Relaxed structures from a DFT study of the reaction SiH2Cl2(g) → SiH2Cl* + Cl* (dissociative adsorption; SiH2Cl goes to the Si atom and Cl to the Ge atom) at neighbouring atoms of two dimers in one row (bare Si and bare Ge) on otherwise H-covered Si(001)-2×1

They can include metastable forms and reference structures, such as a clean host or a free molecule. Learned potentials proposed many of the starting structures, and made any amorphous part.

A slab (Cl2GeH48Si112), relaxed in r2SCAN+rVV10 with the first 64 atoms held:
163
Lattice="15.3748 0 0 0 15.3748 0 0 0 27.5" pbc="T T F"
H 1.922 0.789 6
H 5.766 0.789 6
H 9.609 0.789 6
H 13.453 0.789 6
H 1.922 3.055 6
H 5.766 3.055 6
H 9.609 3.055 6
H 13.453 3.055 6
H 1.922 4.633 6
H 5.766 4.633 6
H 9.609 4.633 6
H 13.453 4.633 6
H 1.922 6.899 6
H 5.766 6.899 6
H 9.609 6.899 6
H 13.453 6.899 6
H 1.922 8.476 6
H 5.766 8.476 6
H 9.609 8.476 6
H 13.453 8.476 6
H 1.922 10.742 6
H 5.766 10.742 6
H 9.609 10.742 6
H 13.453 10.742 6
H 1.922 12.32 6
H 5.766 12.32 6
H 9.609 12.32 6
H 13.453 12.32 6
H 1.922 14.586 6
H 5.766 14.586 6
H 9.609 14.586 6
H 13.453 14.586 6
Si 1.922 1.922 6.968
Si 5.766 1.922 6.968
Si 9.609 1.922 6.968
Si 13.453 1.922 6.968
Si 1.922 5.766 6.968
Si 5.766 5.766 6.968
Si 9.609 5.766 6.968
Si 13.453 5.766 6.968
Si 1.922 9.609 6.968
Si 5.766 9.609 6.968
Si 9.609 9.609 6.968
Si 13.453 9.609 6.968
Si 1.922 13.453 6.968
Si 5.766 13.453 6.968
Si 9.609 13.453 6.968
Si 13.453 13.453 6.968
Si 0 1.922 8.327
Si 3.844 1.922 8.327
Si 7.687 1.922 8.327
Si 11.531 1.922 8.327
Si 0 5.766 8.327
Si 3.844 5.766 8.327
Si 7.687 5.766 8.327
Si 11.531 5.766 8.327
Si 0 9.609 8.327
Si 3.844 9.609 8.327
Si 7.687 9.609 8.327
Si 11.531 9.609 8.327
Si 0 13.453 8.327
Si 3.844 13.453 8.327
Si 7.687 13.453 8.327
Si 11.531 13.453 8.327
Si 3.883 -0.001 9.689
Si 7.657 0 9.688
Si 11.561 -0.001 9.687
Si 15.342 0 9.685
Si 3.871 3.843 9.681
Si 7.649 3.845 9.683
Si 11.562 3.846 9.685
Si 15.342 3.843 9.682
Si 3.877 7.687 9.682
Si 7.658 7.687 9.684
Si 11.571 7.685 9.679
Si 15.345 7.687 9.682
Si 3.875 11.534 9.681
Si 7.651 11.531 9.686
Si 11.56 11.531 9.686
Si 15.341 11.533 9.682
Si 1.924 -0.001 10.958
Si 1.92 3.842 10.96
Si 9.601 3.835 10.959
Si 1.924 7.689 10.959
Si 9.618 7.697 10.953
Si 1.921 11.537 10.955
Si 9.605 11.544 10.963
Si 9.609 15.359 10.967
Si 5.757 3.834 11.122
Si 13.453 3.836 11.121
Si 5.767 7.693 11.122
Si 13.457 7.692 11.122
Si 5.757 11.546 11.124
Si 13.453 11.541 11.122
Si 5.772 15.364 11.137
Si 13.452 15.369 11.126
Si 1.923 1.92 12.275
Si 9.609 1.913 12.275
Si 1.922 5.766 12.274
Si 9.62 5.774 12.269
Si 1.923 9.615 12.269
Si 9.63 9.612 12.278
Si 9.589 13.446 12.304
Si 1.924 13.454 12.278
Si 5.766 1.919 12.53
Si 13.453 1.917 12.526
Si 5.737 5.764 12.512
Si 13.465 5.761 12.51
Si 5.76 9.617 12.511
Si 13.459 9.62 12.515
Si 13.439 13.453 12.537
Si 5.798 13.449 12.556
Si 7.781 9.773 13.747
Si 0.109 1.919 13.767
Si 3.734 1.92 13.771
Si 7.798 1.903 13.769
Si 11.423 1.906 13.767
Si 7.759 5.709 13.755
Si 0.108 5.762 13.764
Si 3.725 5.766 13.782
Si 11.443 5.752 13.756
Si 0.108 9.62 13.758
Si 3.735 9.619 13.764
Si 11.445 9.671 13.769
Si 7.812 13.365 13.832
Si 11.409 13.43 13.783
Si 0.105 13.453 13.765
Si 3.744 13.453 13.764
Si 8.51 7.749 14.582
Si 10.878 7.71 14.93
Si 0.714 3.841 14.988
Si 3.123 3.839 14.994
Si 8.428 3.819 14.995
Si 10.832 3.836 14.984
Si 0.698 7.694 14.971
Si 3.101 7.7 14.977
Si 0.718 11.535 14.988
Si 3.127 11.537 14.988
Si 10.761 11.537 15.032
Si 8.391 15.345 14.983
Si 0.718 15.372 14.987
Si 3.127 15.37 14.988
Si 10.802 15.362 14.988
Ge 8.273 11.511 15.393
H 5.879 9.026 16.346
H 0.182 0.001 16.381
H 3.66 0.001 16.382
H 7.875 0.018 16.384
H 11.342 0.008 16.38
H 0.175 3.846 16.38
H 3.657 3.843 16.389
H 7.887 3.844 16.385
H 11.362 3.853 16.38
H 0.172 7.693 16.368
H 3.589 7.711 16.387
H 11.195 7.687 16.388
H 8.133 8.04 16.447
H 0.179 11.526 16.38
H 3.666 11.524 16.382
H 11.464 11.521 16.353
Si 6.797 8.229 17.171
Cl 6.088 6.337 17.409
Cl 7.169 9.091 18.963

A slab (Cl2GeH48Si112), relaxed in r2SCAN+rVV10 with the first 64 atoms held:
163
Lattice="15.3748 0 0 0 15.3748 0 0 0 27.5" pbc="T T F"
H 1.922 0.789 6
H 5.766 0.789 6
H 9.609 0.789 6
H 13.453 0.789 6
H 1.922 3.055 6
H 5.766 3.055 6
H 9.609 3.055 6
H 13.453 3.055 6
H 1.922 4.633 6
H 5.766 4.633 6
H 9.609 4.633 6
H 13.453 4.633 6
H 1.922 6.899 6
H 5.766 6.899 6
H 9.609 6.899 6
H 13.453 6.899 6
H 1.922 8.476 6
H 5.766 8.476 6
H 9.609 8.476 6
H 13.453 8.476 6
H 1.922 10.742 6
H 5.766 10.742 6
H 9.609 10.742 6
H 13.453 10.742 6
H 1.922 12.32 6
H 5.766 12.32 6
H 9.609 12.32 6
H 13.453 12.32 6
H 1.922 14.586 6
H 5.766 14.586 6
H 9.609 14.586 6
H 13.453 14.586 6
Si 1.922 1.922 6.968
Si 5.766 1.922 6.968
Si 9.609 1.922 6.968
Si 13.453 1.922 6.968
Si 1.922 5.766 6.968
Si 5.766 5.766 6.968
Si 9.609 5.766 6.968
Si 13.453 5.766 6.968
Si 1.922 9.609 6.968
Si 5.766 9.609 6.968
Si 9.609 9.609 6.968
Si 13.453 9.609 6.968
Si 1.922 13.453 6.968
Si 5.766 13.453 6.968
Si 9.609 13.453 6.968
Si 13.453 13.453 6.968
Si 0 1.922 8.327
Si 3.844 1.922 8.327
Si 7.687 1.922 8.327
Si 11.531 1.922 8.327
Si 0 5.766 8.327
Si 3.844 5.766 8.327
Si 7.687 5.766 8.327
Si 11.531 5.766 8.327
Si 0 9.609 8.327
Si 3.844 9.609 8.327
Si 7.687 9.609 8.327
Si 11.531 9.609 8.327
Si 0 13.453 8.327
Si 3.844 13.453 8.327
Si 7.687 13.453 8.327
Si 11.531 13.453 8.327
Si 3.882 0 9.688
Si 7.657 0 9.687
Si 11.563 0.001 9.685
Si 15.342 0 9.685
Si 3.871 3.842 9.678
Si 7.651 3.844 9.68
Si 11.569 3.843 9.678
Si 15.343 3.843 9.68
Si 3.877 7.689 9.683
Si 7.658 7.689 9.685
Si 11.57 7.689 9.68
Si 15.345 7.688 9.682
Si 3.875 11.533 9.684
Si 7.649 11.529 9.69
Si 11.552 11.526 9.694
Si 15.339 11.532 9.684
Si 9.61 3.824 10.945
Si 1.921 3.84 10.957
Si 1.924 7.692 10.959
Si 9.617 7.701 10.956
Si 1.92 11.535 10.957
Si 9.595 11.53 10.981
Si 1.924 15.373 10.957
Si 9.611 15.359 10.963
Si 5.757 3.834 11.115
Si 13.456 3.836 11.119
Si 5.768 7.703 11.123
Si 13.457 7.694 11.122
Si 5.757 11.545 11.13
Si 13.45 11.54 11.124
Si 5.771 15.366 11.135
Si 13.453 15.371 11.125
Si 9.638 5.761 12.24
Si 1.923 1.92 12.274
Si 9.609 1.913 12.274
Si 1.92 5.765 12.267
Si 1.923 9.614 12.275
Si 9.609 9.598 12.319
Si 9.592 13.449 12.299
Si 1.925 13.453 12.278
Si 5.766 1.922 12.527
Si 13.453 1.919 12.526
Si 5.737 5.766 12.495
Si 13.467 5.762 12.507
Si 5.762 9.622 12.529
Si 13.454 9.619 12.52
Si 13.44 13.457 12.534
Si 5.798 13.454 12.554
Si 7.778 5.721 13.7
Si 11.443 5.754 13.747
Si 0.109 1.919 13.767
Si 3.736 1.918 13.768
Si 7.797 1.918 13.769
Si 11.422 1.911 13.767
Si 0.109 5.761 13.761
Si 3.726 5.765 13.768
Si 0.105 9.62 13.761
Si 3.733 9.618 13.775
Si 11.444 9.673 13.786
Si 7.758 9.798 13.818
Si 7.817 13.385 13.819
Si 11.412 13.435 13.778
Si 0.105 13.454 13.763
Si 3.745 13.452 13.764
Si 8.511 7.75 14.572
Si 10.874 7.705 14.934
Si 0.716 3.842 14.985
Si 3.125 3.84 14.986
Si 8.424 3.847 14.978
Si 10.829 3.844 14.98
Si 0.699 7.691 14.971
Si 3.101 7.69 14.976
Si 0.715 11.537 14.988
Si 3.124 11.54 14.994
Si 10.765 11.552 15.035
Si 0.719 15.372 14.986
Si 3.127 15.37 14.987
Si 8.391 15.358 14.978
Si 10.802 15.366 14.985
Ge 8.278 11.574 15.422
H 5.907 6.507 16.333
H 0.183 0.001 16.38
H 3.661 0.002 16.381
H 7.873 0.021 16.379
H 11.341 0.01 16.378
H 0.181 3.849 16.379
H 3.664 3.853 16.38
H 7.867 3.906 16.364
H 11.354 3.864 16.378
H 8.088 7.623 16.419
H 0.174 7.685 16.37
H 3.593 7.671 16.385
H 11.179 7.657 16.395
H 0.175 11.531 16.38
H 3.657 11.537 16.388
H 11.476 11.542 16.352
Si 6.795 7.319 17.18
Cl 5.972 9.11 17.614
Cl 7.354 6.296 18.837

A slab (Cl2GeH48Si112), relaxed in r2SCAN+rVV10 with the first 64 atoms held:
163
Lattice="15.3748 0 0 0 15.3748 0 0 0 27.5" pbc="T T F"
H 1.922 0.789 6
H 5.766 0.789 6
H 9.609 0.789 6
H 13.453 0.789 6
H 1.922 3.055 6
H 5.766 3.055 6
H 9.609 3.055 6
H 13.453 3.055 6
H 1.922 4.633 6
H 5.766 4.633 6
H 9.609 4.633 6
H 13.453 4.633 6
H 1.922 6.899 6
H 5.766 6.899 6
H 9.609 6.899 6
H 13.453 6.899 6
H 1.922 8.476 6
H 5.766 8.476 6
H 9.609 8.476 6
H 13.453 8.476 6
H 1.922 10.742 6
H 5.766 10.742 6
H 9.609 10.742 6
H 13.453 10.742 6
H 1.922 12.32 6
H 5.766 12.32 6
H 9.609 12.32 6
H 13.453 12.32 6
H 1.922 14.586 6
H 5.766 14.586 6
H 9.609 14.586 6
H 13.453 14.586 6
Si 1.922 1.922 6.968
Si 5.766 1.922 6.968
Si 9.609 1.922 6.968
Si 13.453 1.922 6.968
Si 1.922 5.766 6.968
Si 5.766 5.766 6.968
Si 9.609 5.766 6.968
Si 13.453 5.766 6.968
Si 1.922 9.609 6.968
Si 5.766 9.609 6.968
Si 9.609 9.609 6.968
Si 13.453 9.609 6.968
Si 1.922 13.453 6.968
Si 5.766 13.453 6.968
Si 9.609 13.453 6.968
Si 13.453 13.453 6.968
Si 0 1.922 8.327
Si 3.844 1.922 8.327
Si 7.687 1.922 8.327
Si 11.531 1.922 8.327
Si 0 5.766 8.327
Si 3.844 5.766 8.327
Si 7.687 5.766 8.327
Si 11.531 5.766 8.327
Si 0 9.609 8.327
Si 3.844 9.609 8.327
Si 7.687 9.609 8.327
Si 11.531 9.609 8.327
Si 0 13.453 8.327
Si 3.844 13.453 8.327
Si 7.687 13.453 8.327
Si 11.531 13.453 8.327
Si 3.883 -0.001 9.688
Si 7.658 0 9.687
Si 11.563 0.001 9.685
Si 15.342 0 9.685
Si 3.871 3.842 9.678
Si 7.652 3.844 9.68
Si 11.565 3.845 9.682
Si 15.341 3.843 9.681
Si 3.877 7.689 9.682
Si 7.659 7.688 9.684
Si 11.569 7.688 9.681
Si 15.343 7.688 9.682
Si 3.875 11.533 9.683
Si 7.652 11.53 9.688
Si 11.554 11.527 9.693
Si 15.338 11.532 9.684
Si 1.919 3.84 10.956
Si 9.606 3.832 10.953
Si 1.923 7.69 10.957
Si 9.616 7.7 10.957
Si 1.92 11.535 10.955
Si 9.598 11.531 10.977
Si 1.924 15.372 10.957
Si 9.611 15.36 10.963
Si 5.759 3.832 11.114
Si 13.454 3.838 11.122
Si 5.769 7.699 11.122
Si 13.456 7.694 11.124
Si 5.759 11.546 11.126
Si 13.451 11.538 11.126
Si 5.772 15.365 11.134
Si 13.453 15.37 11.125
Si 1.922 1.919 12.274
Si 9.609 1.914 12.273
Si 1.919 5.764 12.267
Si 9.627 5.769 12.256
Si 1.921 9.613 12.271
Si 9.614 9.6 12.309
Si 9.593 13.449 12.298
Si 1.925 13.453 12.278
Si 5.768 1.92 12.527
Si 13.452 1.918 12.526
Si 5.741 5.762 12.496
Si 13.464 5.764 12.513
Si 5.768 9.622 12.521
Si 13.454 9.617 12.524
Si 13.439 13.455 12.535
Si 5.799 13.452 12.552
Si 7.767 5.723 13.726
Si 0.109 1.918 13.766
Si 3.736 1.918 13.766
Si 7.798 1.915 13.768
Si 11.421 1.911 13.767
Si 0.111 5.763 13.765
Si 3.729 5.758 13.761
Si 11.44 5.758 13.756
Si 0.109 9.616 13.764
Si 3.737 9.619 13.761
Si 11.441 9.667 13.785
Si 7.768 9.789 13.799
Si 7.817 13.38 13.819
Si 11.41 13.433 13.78
Si 0.105 13.454 13.763
Si 3.747 13.453 13.762
Si 8.485 7.751 14.611
Si 10.858 7.706 14.94
Si 0.717 3.84 14.985
Si 3.125 3.839 14.985
Si 8.422 3.84 14.984
Si 10.827 3.842 14.981
Si 0.713 7.69 14.977
Si 3.12 7.689 14.963
Si 0.717 11.535 14.987
Si 3.125 11.537 14.985
Si 10.761 11.546 15.034
Si 0.719 15.371 14.986
Si 3.128 15.37 14.986
Si 8.391 15.356 14.977
Si 10.802 15.365 14.985
Ge 8.276 11.562 15.412
H 5.797 9.518 16.336
H 0.184 0 16.38
H 3.662 0.001 16.38
H 7.873 0.023 16.378
H 11.34 0.01 16.378
H 0.183 3.846 16.38
H 3.663 3.85 16.378
H 7.873 3.882 16.372
H 11.354 3.858 16.379
H 0.194 7.686 16.378
H 3.647 7.672 16.363
H 11.184 7.669 16.396
H 0.184 11.529 16.382
H 3.663 11.526 16.381
H 11.468 11.536 16.353
Cl 7.778 7.609 17.19
Si 6.218 8.947 17.624
H 5.204 8.127 18.303
Cl 6.896 10.348 18.914

A slab (Cl2GeH48Si112), relaxed in r2SCAN+rVV10 with the first 64 atoms held:
163
Lattice="15.3748 0 0 0 15.3748 0 0 0 27.5" pbc="T T F"
H 1.922 0.789 6
H 5.766 0.789 6
H 9.609 0.789 6
H 13.453 0.789 6
H 1.922 3.055 6
H 5.766 3.055 6
H 9.609 3.055 6
H 13.453 3.055 6
H 1.922 4.633 6
H 5.766 4.633 6
H 9.609 4.633 6
H 13.453 4.633 6
H 1.922 6.899 6
H 5.766 6.899 6
H 9.609 6.899 6
H 13.453 6.899 6
H 1.922 8.476 6
H 5.766 8.476 6
H 9.609 8.476 6
H 13.453 8.476 6
H 1.922 10.742 6
H 5.766 10.742 6
H 9.609 10.742 6
H 13.453 10.742 6
H 1.922 12.32 6
H 5.766 12.32 6
H 9.609 12.32 6
H 13.453 12.32 6
H 1.922 14.586 6
H 5.766 14.586 6
H 9.609 14.586 6
H 13.453 14.586 6
Si 1.922 1.922 6.968
Si 5.766 1.922 6.968
Si 9.609 1.922 6.968
Si 13.453 1.922 6.968
Si 1.922 5.766 6.968
Si 5.766 5.766 6.968
Si 9.609 5.766 6.968
Si 13.453 5.766 6.968
Si 1.922 9.609 6.968
Si 5.766 9.609 6.968
Si 9.609 9.609 6.968
Si 13.453 9.609 6.968
Si 1.922 13.453 6.968
Si 5.766 13.453 6.968
Si 9.609 13.453 6.968
Si 13.453 13.453 6.968
Si 0 1.922 8.327
Si 3.844 1.922 8.327
Si 7.687 1.922 8.327
Si 11.531 1.922 8.327
Si 0 5.766 8.327
Si 3.844 5.766 8.327
Si 7.687 5.766 8.327
Si 11.531 5.766 8.327
Si 0 9.609 8.327
Si 3.844 9.609 8.327
Si 7.687 9.609 8.327
Si 11.531 9.609 8.327
Si 0 13.453 8.327
Si 3.844 13.453 8.327
Si 7.687 13.453 8.327
Si 11.531 13.453 8.327
Si 3.875 0.001 9.683
Si 7.656 0 9.685
Si 11.566 0 9.682
Si 15.343 0.001 9.683
Si 3.876 3.843 9.682
Si 7.655 3.844 9.684
Si 11.568 3.842 9.678
Si 15.344 3.843 9.683
Si 3.874 7.687 9.683
Si 7.657 7.689 9.688
Si 11.558 7.689 9.688
Si 15.341 7.687 9.683
Si 3.876 11.531 9.684
Si 7.656 11.53 9.688
Si 11.56 11.531 9.686
Si 15.341 11.532 9.683
Si 9.615 3.841 10.949
Si 1.922 0.001 10.959
Si 9.612 0 10.957
Si 1.923 3.844 10.959
Si 1.921 7.686 10.959
Si 9.606 7.692 10.973
Si 1.921 11.533 10.957
Si 9.607 11.528 10.969
Si 5.764 0.003 11.123
Si 13.455 0.001 11.123
Si 5.763 3.843 11.124
Si 13.455 3.84 11.119
Si 5.763 7.684 11.124
Si 13.452 7.686 11.124
Si 5.764 11.531 11.128
Si 13.452 11.534 11.123
Si 1.923 1.923 12.275
Si 9.612 1.924 12.269
Si 1.923 5.765 12.277
Si 9.612 5.76 12.27
Si 1.917 9.611 12.271
Si 9.617 9.614 12.307
Si 1.922 13.453 12.275
Si 9.614 13.452 12.277
Si 5.765 1.924 12.527
Si 13.453 1.922 12.526
Si 5.758 5.765 12.526
Si 13.452 5.759 12.518
Si 5.75 9.605 12.525
Si 13.454 9.612 12.52
Si 5.76 13.457 12.523
Si 13.454 13.457 12.525
Si 0.109 1.922 13.767
Si 3.735 1.924 13.77
Si 7.799 1.929 13.761
Si 11.422 1.923 13.765
Si 7.79 5.745 13.754
Si 0.103 5.759 13.761
Si 3.733 5.765 13.778
Si 11.427 5.759 13.76
Si 0.103 9.614 13.761
Si 3.724 9.608 13.771
Si 7.765 9.596 13.776
Si 11.444 9.613 13.782
Si 0.109 13.455 13.767
Si 3.733 13.455 13.769
Si 7.788 13.479 13.754
Si 11.428 13.456 13.769
Si 8.443 7.671 14.891
Si 0.717 0.001 14.987
Si 3.125 0.002 14.989
Si 8.404 0.013 14.98
Si 10.811 0.003 14.985
Si 0.715 3.844 14.988
Si 3.124 3.843 14.995
Si 8.406 3.841 14.99
Si 10.815 3.843 14.987
Si 0.692 7.686 14.975
Si 3.094 7.688 14.981
Si 10.832 7.682 14.979
Si 0.714 11.532 14.987
Si 3.123 11.532 14.988
Ge 8.397 11.539 15.019
Si 10.856 11.536 14.998
H 5.858 9.097 16.192
H 0.181 0 16.381
H 3.661 0.001 16.383
H 7.864 0.009 16.372
H 11.344 0.006 16.38
H 0.176 3.846 16.38
H 3.659 3.844 16.389
H 7.868 3.834 16.382
H 11.353 3.843 16.379
H 0.163 7.687 16.371
H 3.582 7.696 16.393
H 11.335 7.669 16.384
H 0.178 11.529 16.381
H 3.662 11.526 16.383
H 11.398 11.547 16.388
Cl 6.195 6.581 17.587
Si 6.089 8.624 17.57
Cl 7.85 9.422 18.235
H 5.019 9.036 18.495

A slab (Cl2GeH48Si112), relaxed in r2SCAN+rVV10 with the first 64 atoms held:
163
Lattice="15.3748 0 0 0 15.3748 0 0 0 27.5" pbc="T T F"
H 1.922 0.789 6
H 5.766 0.789 6
H 9.609 0.789 6
H 13.453 0.789 6
H 1.922 3.055 6
H 5.766 3.055 6
H 9.609 3.055 6
H 13.453 3.055 6
H 1.922 4.633 6
H 5.766 4.633 6
H 9.609 4.633 6
H 13.453 4.633 6
H 1.922 6.899 6
H 5.766 6.899 6
H 9.609 6.899 6
H 13.453 6.899 6
H 1.922 8.476 6
H 5.766 8.476 6
H 9.609 8.476 6
H 13.453 8.476 6
H 1.922 10.742 6
H 5.766 10.742 6
H 9.609 10.742 6
H 13.453 10.742 6
H 1.922 12.32 6
H 5.766 12.32 6
H 9.609 12.32 6
H 13.453 12.32 6
H 1.922 14.586 6
H 5.766 14.586 6
H 9.609 14.586 6
H 13.453 14.586 6
Si 1.922 1.922 6.968
Si 5.766 1.922 6.968
Si 9.609 1.922 6.968
Si 13.453 1.922 6.968
Si 1.922 5.766 6.968
Si 5.766 5.766 6.968
Si 9.609 5.766 6.968
Si 13.453 5.766 6.968
Si 1.922 9.609 6.968
Si 5.766 9.609 6.968
Si 9.609 9.609 6.968
Si 13.453 9.609 6.968
Si 1.922 13.453 6.968
Si 5.766 13.453 6.968
Si 9.609 13.453 6.968
Si 13.453 13.453 6.968
Si 0 1.922 8.327
Si 3.844 1.922 8.327
Si 7.687 1.922 8.327
Si 11.531 1.922 8.327
Si 0 5.766 8.327
Si 3.844 5.766 8.327
Si 7.687 5.766 8.327
Si 11.531 5.766 8.327
Si 0 9.609 8.327
Si 3.844 9.609 8.327
Si 7.687 9.609 8.327
Si 11.531 9.609 8.327
Si 0 13.453 8.327
Si 3.844 13.453 8.327
Si 7.687 13.453 8.327
Si 11.531 13.453 8.327
Si 3.876 0 9.685
Si 7.655 -0.001 9.686
Si 11.563 -0.001 9.685
Si 15.341 -0.001 9.686
Si 3.875 3.843 9.682
Si 7.654 3.844 9.684
Si 11.566 3.845 9.683
Si 15.344 3.844 9.683
Si 3.874 7.686 9.682
Si 7.655 7.688 9.684
Si 11.57 7.686 9.68
Si 15.343 7.688 9.685
Si 3.874 11.532 9.684
Si 7.653 11.531 9.685
Si 11.563 11.532 9.685
Si 15.342 11.531 9.685
Si 1.922 -0.001 10.96
Si 1.922 3.843 10.959
Si 9.611 3.845 10.954
Si 1.923 7.688 10.96
Si 9.616 7.683 10.95
Si 1.921 11.532 10.961
Si 9.607 11.535 10.96
Si 9.61 15.373 10.962
Si 5.764 0 11.127
Si 13.451 -0.001 11.128
Si 5.762 3.842 11.123
Si 13.455 3.843 11.124
Si 5.762 7.685 11.121
Si 13.454 7.688 11.127
Si 5.762 11.536 11.126
Si 13.452 11.533 11.127
Si 1.923 1.921 12.275
Si 9.613 1.925 12.27
Si 1.924 5.766 12.275
Si 9.615 5.767 12.272
Si 1.924 9.61 12.277
Si 9.623 9.604 12.262
Si 1.921 13.453 12.279
Si 9.601 13.452 12.286
Si 5.764 1.923 12.528
Si 13.455 1.923 12.527
Si 5.758 5.763 12.522
Si 13.459 5.764 12.526
Si 5.752 9.608 12.517
Si 13.455 9.611 12.528
Si 5.758 13.456 12.534
Si 13.447 13.452 12.532
Si 7.794 9.597 13.722
Si 0.111 1.922 13.768
Si 3.734 1.921 13.771
Si 7.8 1.929 13.758
Si 11.424 1.924 13.765
Si 7.79 5.748 13.756
Si 0.113 5.766 13.769
Si 3.734 5.766 13.772
Si 11.43 5.761 13.765
Si 0.11 9.608 13.768
Si 3.733 9.611 13.777
Si 11.425 9.612 13.771
Si 0.106 13.454 13.769
Si 3.731 13.453 13.778
Si 7.786 13.473 13.775
Si 11.415 13.452 13.779
Si 8.416 7.682 14.932
Si 0.716 0.001 14.99
Si 3.126 0.002 14.996
Si 8.406 0.02 14.991
Si 10.812 0.007 14.988
Si 0.719 3.843 14.989
Si 3.127 3.843 14.99
Si 8.408 3.842 14.99
Si 10.816 3.844 14.988
Si 0.72 7.688 14.989
Si 3.13 7.687 14.994
Si 10.824 7.684 14.978
Si 0.711 11.531 14.987
Si 3.118 11.532 14.996
Ge 8.373 11.517 15.038
Si 10.827 11.528 15.01
H 0.177 0.003 16.382
H 3.658 0.005 16.39
H 11.348 0.011 16.381
H 7.889 0.063 16.387
H 0.182 3.844 16.381
H 3.663 3.844 16.384
H 7.865 3.845 16.379
H 11.352 3.845 16.381
H 0.182 7.687 16.382
H 3.665 7.687 16.388
H 11.306 7.686 16.39
H 0.174 11.529 16.38
H 3.635 11.53 16.395
H 11.374 11.521 16.399
Cl 7.677 7.717 16.889
H 6.032 10.383 16.862
Si 7.141 11.343 17.069
Cl 6.249 13.16 17.499
H 7.955 10.949 18.241

A slab (Cl2GeH48Si112), relaxed in r2SCAN+rVV10 with the first 64 atoms held:
163
Lattice="15.3748 0 0 0 15.3748 0 0 0 27.5" pbc="T T F"
H 1.922 0.789 6
H 5.766 0.789 6
H 9.609 0.789 6
H 13.453 0.789 6
H 1.922 3.055 6
H 5.766 3.055 6
H 9.609 3.055 6
H 13.453 3.055 6
H 1.922 4.633 6
H 5.766 4.633 6
H 9.609 4.633 6
H 13.453 4.633 6
H 1.922 6.899 6
H 5.766 6.899 6
H 9.609 6.899 6
H 13.453 6.899 6
H 1.922 8.476 6
H 5.766 8.476 6
H 9.609 8.476 6
H 13.453 8.476 6
H 1.922 10.742 6
H 5.766 10.742 6
H 9.609 10.742 6
H 13.453 10.742 6
H 1.922 12.32 6
H 5.766 12.32 6
H 9.609 12.32 6
H 13.453 12.32 6
H 1.922 14.586 6
H 5.766 14.586 6
H 9.609 14.586 6
H 13.453 14.586 6
Si 1.922 1.922 6.968
Si 5.766 1.922 6.968
Si 9.609 1.922 6.968
Si 13.453 1.922 6.968
Si 1.922 5.766 6.968
Si 5.766 5.766 6.968
Si 9.609 5.766 6.968
Si 13.453 5.766 6.968
Si 1.922 9.609 6.968
Si 5.766 9.609 6.968
Si 9.609 9.609 6.968
Si 13.453 9.609 6.968
Si 1.922 13.453 6.968
Si 5.766 13.453 6.968
Si 9.609 13.453 6.968
Si 13.453 13.453 6.968
Si 0 1.922 8.327
Si 3.844 1.922 8.327
Si 7.687 1.922 8.327
Si 11.531 1.922 8.327
Si 0 5.766 8.327
Si 3.844 5.766 8.327
Si 7.687 5.766 8.327
Si 11.531 5.766 8.327
Si 0 9.609 8.327
Si 3.844 9.609 8.327
Si 7.687 9.609 8.327
Si 11.531 9.609 8.327
Si 0 13.453 8.327
Si 3.844 13.453 8.327
Si 7.687 13.453 8.327
Si 11.531 13.453 8.327
Si 3.878 0 9.685
Si 7.653 0 9.685
Si 11.563 0.001 9.682
Si 15.344 0.001 9.681
Si 3.875 3.843 9.683
Si 7.654 3.844 9.684
Si 11.565 3.844 9.683
Si 15.343 3.844 9.684
Si 3.877 7.688 9.684
Si 7.654 7.688 9.685
Si 11.566 7.686 9.681
Si 15.346 7.687 9.682
Si 3.876 11.532 9.685
Si 7.653 11.531 9.686
Si 11.56 11.531 9.687
Si 15.342 11.531 9.684
Si 1.922 0.002 10.957
Si 9.609 -0.001 10.958
Si 1.922 3.845 10.959
Si 9.61 3.842 10.956
Si 1.924 7.688 10.96
Si 9.612 7.686 10.954
Si 1.921 11.531 10.96
Si 9.605 11.53 10.965
Si 13.454 0.005 11.118
Si 5.762 3.842 11.124
Si 13.454 3.843 11.125
Si 5.765 7.69 11.129
Si 13.456 7.683 11.119
Si 5.764 11.533 11.13
Si 13.452 11.531 11.123
Si 5.766 15.373 11.13
Si 1.922 1.922 12.274
Si 9.61 1.922 12.274
Si 1.924 5.767 12.276
Si 9.617 5.766 12.27
Si 1.925 9.609 12.277
Si 9.612 9.602 12.278
Si 1.92 13.456 12.272
Si 9.604 13.455 12.28
Si 5.763 1.922 12.529
Si 13.454 1.922 12.527
Si 5.757 5.764 12.524
Si 13.458 5.764 12.526
Si 5.755 9.612 12.534
Si 13.458 9.602 12.516
Si 5.761 13.452 12.537
Si 13.454 13.461 12.515
Si 0.109 1.923 13.767
Si 3.732 1.922 13.77
Si 7.797 1.927 13.766
Si 11.422 1.922 13.767
Si 7.793 5.746 13.751
Si 0.112 5.766 13.768
Si 3.733 5.768 13.774
Si 11.429 5.762 13.767
Si 0.106 9.604 13.761
Si 3.729 9.614 13.784
Si 7.791 9.592 13.763
Si 11.435 9.598 13.76
Si 0.102 13.459 13.759
Si 3.726 13.453 13.773
Si 7.794 13.47 13.778
Si 11.429 13.465 13.758
Si 0.714 0 14.986
Si 3.122 0.001 14.991
Si 8.404 0.013 14.995
Si 10.814 0.003 14.991
Si 0.717 3.844 14.988
Si 3.126 3.844 14.99
Si 8.408 3.843 14.991
Si 10.816 3.844 14.989
Si 0.717 7.688 14.989
Si 3.127 7.688 14.999
Si 8.412 7.666 14.953
Si 10.823 7.683 14.987
Si 0.694 11.533 14.973
Si 3.096 11.537 14.991
Ge 8.419 11.523 15.039
Si 10.868 11.532 14.967
H 3.656 0.001 16.385
H 7.868 0.022 16.388
H 11.354 0 16.383
H 0.179 3.844 16.38
H 3.66 3.843 16.384
H 11.353 3.845 16.381
H 7.865 3.851 16.38
H 0.174 7.689 16.379
H 3.659 7.686 16.393
H 11.32 7.684 16.394
H 0.155 11.534 16.366
H 11.405 11.534 16.361
H 3.58 11.553 16.397
H 0.174 15.373 16.378
Cl 7.641 7.65 16.89
Si 7.952 11.501 17.36
Cl 5.997 11.009 17.783
H 8.208 12.849 17.924
H 8.831 10.515 18.029
